Relaxed structures from a DFT study of these cases:
- a Si dangling bond (backed by three O) with added OH near the interface of SiO2 on Si(110)
- a Si dangling bond (backed by three O) near the interface of SiO2 on Si(110)

They can include metastable forms and reference structures, such as a clean host or a free molecule. Learned potentials proposed many of the starting structures, and made any amorphous part.

A periodic cell (H6O74Si152), relaxed in r2SCAN:
232
Lattice="10.8886 0 0 0 11.5491 0 -0.1241 0.8352 31.0585" pbc="T T T"
Si 1.529 4.092 0.523
Si 1.506 0.309 0.602
Si 7.935 2.154 0.631
Si 7.967 6.082 0.634
Si 2.873 6.04 0.674
Si 1.444 7.891 0.665
Si 2.731 9.862 0.695
Si 6.637 0.202 0.824
Si 2.911 2.193 0.755
Si 6.681 4.13 0.841
Si 8.078 9.918 0.796
Si 6.69 8.032 0.853
Si 9.512 2.193 2.431
Si 0.036 4.11 2.424
Si 9.526 6.034 2.442
Si 0.02 0.29 2.484
Si 0.002 7.952 2.544
Si 9.548 9.901 2.611
Si 4.076 6.034 2.692
Si 3.997 9.878 2.684
Si 5.352 0.242 2.752
Si 4.057 2.2 2.777
Si 5.405 4.113 2.773
Si 5.386 7.988 2.769
Si 8.189 2.187 4.443
Si 8.193 6.034 4.448
Si 1.299 0.274 4.497
Si 1.293 4.119 4.464
Si 2.659 6.036 4.55
Si 1.303 7.957 4.524
Si 8.186 9.892 4.546
Si 6.822 0.262 4.566
Si 2.642 2.198 4.607
Si 6.84 4.113 4.588
Si 6.833 7.963 4.59
Si 2.641 9.89 4.572
Si 10.859 0.266 6.445
Si 9.503 2.187 6.411
Si 10.853 4.117 6.415
Si 9.5 6.041 6.419
Si 5.428 0.267 6.469
Si 4.061 2.194 6.484
Si 5.436 4.114 6.48
Si 4.062 6.034 6.451
Si 5.429 7.961 6.482
Si 10.859 7.96 6.463
Si 4.06 9.889 6.461
Si 9.51 9.888 6.481
Si 8.138 2.188 8.344
Si 1.339 4.114 8.345
Si 1.347 0.263 8.368
Si 6.776 0.264 8.394
Si 2.704 2.191 8.398
Si 6.779 4.114 8.402
Si 2.708 6.036 8.377
Si 8.135 6.042 8.35
Si 1.348 7.96 8.38
Si 6.772 7.963 8.412
Si 2.709 9.887 8.395
Si 8.135 9.887 8.392
Si 4.056 2.188 10.322
Si 9.505 2.185 10.265
Si -0.027 4.116 10.269
Si 5.419 4.113 10.322
Si 4.06 6.039 10.306
Si 9.503 6.043 10.27
Si -0.015 7.962 10.308
Si 5.421 7.964 10.342
Si 4.058 9.885 10.333
Si 9.51 9.883 10.302
Si -0.021 11.809 10.292
Si 5.417 11.811 10.316
Si 2.679 2.186 12.229
Si 8.142 2.182 12.19
Si 1.33 4.12 12.199
Si 6.788 4.114 12.234
Si 2.698 6.041 12.222
Si 8.147 6.043 12.199
Si 8.159 9.884 12.229
Si 1.33 11.803 12.229
Si 6.789 11.799 12.226
Si 1.335 7.965 12.251
Si 6.786 7.972 12.269
Si 2.698 9.887 12.264
Si 4.069 2.17 14.123
Si 9.519 2.179 14.093
Si -0.028 4.111 14.121
Si 5.411 4.1 14.148
Si 9.499 6.047 14.119
Si 4.082 6.056 14.128
Si 5.418 11.809 14.141
Si -0.021 7.963 14.188
Si 5.417 7.982 14.203
Si 4.037 9.891 14.217
Si 9.498 9.878 14.166
Si -0.023 11.803 14.16
Si 8.207 2.186 16.023
Si 1.456 4.092 15.953
Si 8.071 6.038 15.986
Si 2.714 6.051 16.024
Si 2.77 2.151 16.065
Si 6.781 4.081 16.057
Si 8.078 9.893 16.05
Si 1.324 11.835 16.102
Si 6.78 11.84 16.054
Si 1.3 7.954 16.155
Si 6.704 7.975 16.187
Si 2.671 9.884 16.173
Si 9.498 5.924 17.807
Si 9.63 2.314 17.925
Si 0.17 4.177 17.853
Si 4.116 2.166 18.012
Si 5.45 4.097 18.015
Si 4.024 5.971 17.964
Si 10.679 7.947 18.004
Si 9.418 9.948 17.953
Si -0.049 11.807 18.038
Si 5.455 11.782 18
Si 5.282 7.923 18.153
Si 3.989 9.96 18.162
O 8.58 2.747 19.127
O 8.586 5.501 19.126
H 3.209 2.173 19.199
O 0.995 4.319 19.29
O 3.08 5.939 19.311
O 8.539 10.079 19.348
O 6.432 11.695 19.323
O 6.364 4.122 19.397
O 0.858 11.593 19.399
O 3.126 10.269 19.547
O 6.092 7.644 19.581
Si 7.951 4.126 19.709
Si 1.895 5.316 20.206
Si 0.272 7.906 20.293
Si 7.435 10.835 20.251
Si 1.762 10.644 20.356
O 1.02 6.544 20.789
O 1.053 9.25 20.757
H 9.833 7.931 20.934
Si 6.112 8.163 21.108
O 6.662 9.683 21.086
O 8.295 4.106 21.262
O 8.092 11.881 21.292
O 2.501 4.496 21.445
O 1.951 11.444 21.736
O 4.63 8.196 21.778
O 6.988 7.18 22.075
O 4.954 3.96 22.349
O 3.092 2.085 22.363
Si 3.358 3.673 22.512
Si 8.735 4.578 22.722
Si 7.697 0.81 22.791
O 6.607 1.994 22.788
O 9.195 6.138 22.798
Si 2.086 0.961 22.942
O 9.973 3.696 23.24
Si 8.103 7.248 23.267
O 0.71 1.666 23.431
Si 6.085 3.397 23.381
Si 4.45 8.313 23.385
O 8.426 8.837 23.439
O 7.013 11.118 23.525
O 9.03 1.25 23.567
O 7.376 4.355 23.596
O 3.212 9.26 23.759
Si 10.209 2.265 23.963
O 2.931 4.043 24.04
O 4.118 6.838 23.992
O 5.829 8.885 24.028
Si 7.232 9.686 24.185
O 2.692 11.759 24.246
H 0.376 9.189 24.584
O 0.791 10.053 24.605
Si 2.39 10.247 24.748
O 5.343 3.286 24.825
O 7.822 6.824 24.829
Si 3.887 3.786 25.333
Si 3.601 6.679 25.524
O 10.118 2.518 25.574
O 1.997 6.952 25.609
O 7.598 9.904 25.743
O 10.287 7.156 25.903
O 9.078 4.878 26.131
O 3.978 5.215 26.1
Si 8.81 6.475 26.067
O 6.647 0.815 26.204
O 3.246 2.665 26.286
O 2.863 10.003 26.284
O 4.362 7.819 26.366
H 7.153 1.536 26.607
Si 9.478 3.437 26.737
Si 0.808 7.018 26.698
Si 6.779 10.869 26.77
O 5.322 10.241 26.94
Si 4.077 9.258 27.052
O 8.126 2.797 27.409
O 8.137 7.043 27.419
O 1.373 1.282 27.57
O 0.88 5.72 27.633
Si 2.651 2.255 27.716
O 1.028 8.269 27.683
O 10.471 3.564 28.009
O 7.486 10.837 28.225
O 9.864 12.001 28.339
O 2.177 3.6 28.495
O 9.697 9.395 28.489
O 3.749 1.468 28.611
Si 0.803 4.444 28.597
O 3.858 8.89 28.619
O 7.397 4.957 28.704
Si 0.542 12.098 28.742
Si 7.455 3.365 28.789
Si 7.422 6.559 28.776
Si 0.371 9.153 28.846
O 5.936 2.843 28.852
O 5.909 7.135 28.858
O 1.119 10.591 28.914
Si 8.938 10.773 28.875
Si 4.759 7.988 29.623
Si 4.809 2.043 29.683
O 8.314 2.911 30.094
O 0.569 4.87 30.14
O 8.299 6.99 30.082
O 0.67 1.311 30.168
O 0.484 8.485 30.312
O 3.765 6.986 30.423
O 5.54 0.881 30.535
O 8.861 10.857 30.483
O 5.515 8.989 30.641
H 3.548 10.7 30.611
O 4.012 3.02 30.696
H 5.6 5.02 30.765

A periodic cell (H6O74Si152), relaxed in HSE06:
232
Lattice="10.8886 0 0 0 11.5491 0 -0.1241 0.8352 31.0585" pbc="T T T"
Si 1.529 4.097 0.547
Si 1.512 0.313 0.642
Si 7.937 2.167 0.666
Si 2.874 6.047 0.698
Si 7.964 6.092 0.659
Si 1.448 7.899 0.697
Si 2.735 9.868 0.738
Si 2.912 2.202 0.79
Si 8.065 9.93 0.82
Si 6.632 0.219 0.854
Si 6.683 4.141 0.875
Si 6.684 8.039 0.878
Si 0.034 4.12 2.445
Si 0.018 0.298 2.512
Si 9.514 2.203 2.46
Si 9.525 6.044 2.465
Si -0.002 7.961 2.566
Si 9.546 9.911 2.629
Si 4.077 6.041 2.715
Si 4 9.886 2.721
Si 5.351 0.252 2.783
Si 4.061 2.211 2.806
Si 5.407 4.123 2.804
Si 5.384 7.995 2.795
Si 1.299 0.283 4.519
Si 8.19 2.198 4.466
Si 1.292 4.129 4.482
Si 8.194 6.044 4.467
Si 1.302 7.966 4.542
Si 6.825 0.272 4.589
Si 2.639 2.209 4.628
Si 6.844 4.123 4.613
Si 2.656 6.046 4.568
Si 6.835 7.971 4.61
Si 2.639 9.899 4.598
Si 8.187 9.901 4.564
Si 9.505 2.197 6.428
Si 10.853 4.127 6.429
Si 9.502 6.051 6.433
Si 5.428 0.278 6.484
Si 10.858 0.276 6.462
Si 4.062 2.204 6.497
Si 5.435 4.124 6.496
Si 4.063 6.044 6.464
Si 5.429 7.971 6.497
Si 10.858 7.97 6.478
Si 4.062 9.899 6.479
Si 9.511 9.898 6.495
Si 1.349 0.273 8.378
Si 6.777 0.274 8.405
Si 2.704 2.201 8.407
Si 8.137 2.199 8.354
Si 1.342 4.125 8.353
Si 6.781 4.124 8.413
Si 2.708 6.047 8.386
Si 8.134 6.052 8.359
Si 1.351 7.971 8.389
Si 6.774 7.973 8.423
Si 2.71 9.897 8.408
Si 8.134 9.897 8.401
Si 4.058 2.199 10.326
Si 9.508 2.196 10.27
Si -0.026 4.127 10.273
Si 5.419 4.124 10.327
Si 4.062 6.05 10.312
Si 9.505 6.054 10.273
Si -0.014 7.973 10.312
Si 5.422 7.974 10.349
Si 4.061 9.896 10.34
Si 9.512 9.894 10.306
Si -0.021 11.82 10.297
Si 5.418 11.822 10.322
Si 2.678 2.197 12.226
Si 8.143 2.194 12.19
Si 1.332 4.132 12.198
Si 6.791 4.125 12.232
Si 2.698 6.052 12.223
Si 8.148 6.054 12.197
Si 1.338 7.976 12.25
Si 8.16 9.894 12.229
Si 1.332 11.813 12.228
Si 6.792 11.809 12.226
Si 6.789 7.982 12.271
Si 2.7 9.898 12.265
Si 4.072 2.181 14.112
Si 9.524 2.189 14.086
Si -0.026 4.122 14.116
Si 5.41 4.112 14.139
Si 4.085 6.068 14.124
Si 9.503 6.06 14.111
Si 5.419 11.819 14.136
Si -0.019 7.974 14.181
Si 5.419 7.993 14.202
Si 4.04 9.901 14.214
Si 9.5 9.888 14.163
Si -0.022 11.813 14.154
Si 1.464 4.103 15.94
Si 8.21 2.196 16.011
Si 6.789 4.091 16.036
Si 2.716 6.064 16.017
Si 8.07 6.052 15.969
Si 8.076 9.903 16.042
Si 6.784 11.851 16.044
Si 2.775 2.161 16.051
Si 1.3 7.965 16.146
Si 1.329 11.846 16.088
Si 6.703 7.987 16.186
Si 2.669 9.895 16.163
Si 0.175 4.192 17.836
Si 9.5 5.934 17.785
Si 9.639 2.329 17.905
Si 9.418 9.967 17.941
Si 4.127 2.177 17.99
Si 5.463 4.103 17.988
Si 4.033 5.973 17.953
Si 10.671 7.96 17.987
Si -0.043 11.823 18.018
Si 5.457 11.79 17.986
Si 5.275 7.934 18.153
Si 3.984 9.974 18.151
O 8.601 2.758 19.113
O 8.591 5.505 19.099
H 3.223 2.191 19.177
O 0.994 4.336 19.273
O 3.102 5.912 19.303
O 8.547 10.11 19.337
O 6.425 11.694 19.312
O 6.378 4.121 19.366
O 0.859 11.615 19.379
O 3.123 10.297 19.532
O 6.071 7.66 19.586
Si 7.961 4.133 19.687
Si 1.9 5.321 20.192
Si 7.435 10.848 20.242
Si 0.278 7.918 20.27
Si 1.756 10.665 20.338
O 1.052 9.267 20.72
O 1.043 6.566 20.756
H 9.849 7.932 20.928
Si 6.112 8.177 21.111
O 6.675 9.689 21.073
O 8.299 4.122 21.24
O 8.075 11.896 21.288
O 2.478 4.505 21.445
O 1.921 11.453 21.727
O 4.638 8.22 21.791
O 6.986 7.198 22.081
O 4.924 3.944 22.337
O 3.044 2.093 22.351
Si 3.329 3.673 22.507
Si 8.712 4.584 22.707
Si 7.679 0.812 22.788
O 6.591 1.994 22.789
O 9.178 6.141 22.796
Si 2.049 0.966 22.936
O 9.935 3.694 23.242
Si 8.097 7.253 23.276
O 0.675 1.666 23.433
Si 6.06 3.397 23.367
Si 4.455 8.331 23.396
O 8.425 8.84 23.449
O 7.001 11.115 23.515
O 9.005 1.25 23.574
O 7.341 4.369 23.56
O 3.23 9.292 23.766
Si 10.179 2.268 23.969
O 2.917 4.041 24.038
O 4.096 6.864 23.999
O 5.838 8.881 24.044
Si 7.234 9.693 24.188
O 2.668 11.775 24.238
H 0.411 9.172 24.591
O 0.807 10.042 24.629
O 5.327 3.292 24.814
O 7.833 6.828 24.84
Si 2.401 10.265 24.757
Si 3.876 3.793 25.328
Si 3.588 6.691 25.529
O 10.091 2.529 25.579
O 1.986 6.954 25.633
O 7.609 9.929 25.737
O 10.283 7.151 25.94
O 3.972 5.224 26.084
Si 8.803 6.479 26.088
O 6.639 0.823 26.23
O 9.059 4.883 26.152
O 3.24 2.681 26.294
O 2.895 10.029 26.287
O 4.349 7.822 26.377
H 7.144 1.539 26.636
Si 0.805 7.029 26.729
Si 9.472 3.446 26.753
Si 6.792 10.875 26.779
O 5.349 10.225 26.961
Si 4.089 9.263 27.064
O 8.133 2.806 27.448
O 8.123 7.045 27.437
O 1.39 1.29 27.609
Si 2.661 2.275 27.73
O 0.885 5.749 27.681
O 1.026 8.29 27.699
O 10.484 3.584 28.006
O 7.514 10.847 28.222
O 9.887 12.007 28.381
O 2.183 3.62 28.5
O 9.712 9.407 28.532
O 3.77 1.503 28.622
Si 0.808 4.456 28.616
O 3.872 8.895 28.629
O 7.407 4.968 28.737
Si 7.466 3.379 28.827
Si 7.419 6.567 28.802
Si 0.563 12.103 28.779
O 5.949 2.865 28.9
O 5.906 7.133 28.885
Si 0.385 9.165 28.875
O 1.136 10.598 28.945
Si 8.95 10.784 28.901
Si 4.759 7.994 29.644
Si 4.812 2.068 29.713
O 8.321 2.932 30.134
O 8.289 7 30.109
O 0.691 1.309 30.206
O 0.578 4.859 30.164
O 0.507 8.497 30.336
O 3.758 7.003 30.446
O 8.835 10.869 30.503
O 5.533 0.905 30.57
O 4.001 3.033 30.722
O 5.515 8.986 30.664
H 3.554 10.706 30.657
H 5.6 5.024 30.802
